Relaxed point defects in VHg2In5K8Te16 (P-42m)

Each is one defect in a periodic cell, named by the atoms that it adds and removes. Nearby atoms may have rearranged, and its site needn't be the most stable one. Unless it was free, the lattice is the bulk crystal's, which may come from another functional.

One interstitial Cu atom (CuHg4In10K16Te32V2, net moment 1 μB), relaxed in r2SCAN+rVV10 with the lattice free:
65
Lattice="-8.6052 -8.5943 0.0214 -8.5932 8.5823 -0.001 -0.0003 -25.7453 -14.5589" pbc="T T T"
K -8.628 -30.071 -14.504
K -12.898 -25.766 -14.521
K -4.349 -25.793 -14.535
In -12.905 -21.487 -14.534
K -8.636 -21.536 -14.544
V -8.607 -17.196 -14.516
V -8.656 -25.787 -14.436
In -4.339 -21.504 -14.438
Te -15.774 -24.348 -12.986
Te -10.044 -18.629 -13.011
Te -10.123 -27.265 -12.918
Te -7.167 -24.334 -12.947
Te -11.396 -22.996 -12.683
Te -14.429 -19.97 -12.697
Te -2.803 -23.007 -12.636
Te -5.843 -19.966 -12.641
Hg -8.664 -25.813 -10.902
In -12.899 -21.466 -10.855
Hg -8.602 -17.179 -10.888
K -4.28 -17.183 -10.853
K -8.608 -12.86 -10.854
K -8.605 -21.528 -10.831
In -4.331 -21.491 -10.799
K -12.968 -17.18 -10.832
Te -11.358 -19.924 -9.069
Te -7.102 -18.717 -9.053
Te -10.151 -15.674 -9.063
Te -1.534 -15.646 -9.063
Te -5.837 -14.413 -9.09
Te -7.073 -10.119 -9.072
Te -14.452 -14.435 -8.996
Te -11.372 -11.358 -9.04
In -4.286 -12.87 -7.297
K -8.643 -12.825 -7.289
K -12.84 -8.629 -7.287
In -8.597 -8.592 -7.25
In -8.644 -17.204 -7.199
In -12.897 -12.887 -7.217
K -4.285 -8.611 -7.24
K -8.611 -4.275 -7.239
Te -6.922 -15.494 -5.693
Te -5.842 -11.35 -5.477
Te -11.342 -5.84 -5.489
Te -11.36 -14.44 -5.424
Te -14.436 -11.344 -5.413
Te -10.108 -10.127 -5.39
Te -7.073 -7.071 -5.399
Te -1.506 -10.095 -5.276
K -8.608 -12.889 -3.657
K -12.78 -8.597 -3.657
K -4.378 -8.581 -3.652
K -8.584 -4.373 -3.651
In -12.902 -4.324 -3.724
In -4.307 -4.318 -3.652
Hg -8.575 -8.605 -3.563
Hg -7.851 0.336 -3.62
Cu -9.757 -1.073 -2.69
Te -14.375 -5.799 -1.813
Te -5.832 -5.827 -1.816
Te -11.425 -2.859 -1.816
Te -2.791 -2.813 -1.816
Te -10.069 1.317 -1.591
Te -7.239 -1.506 -1.537
Te -10.056 -7.189 -1.447
Te -15.772 -1.486 -1.446
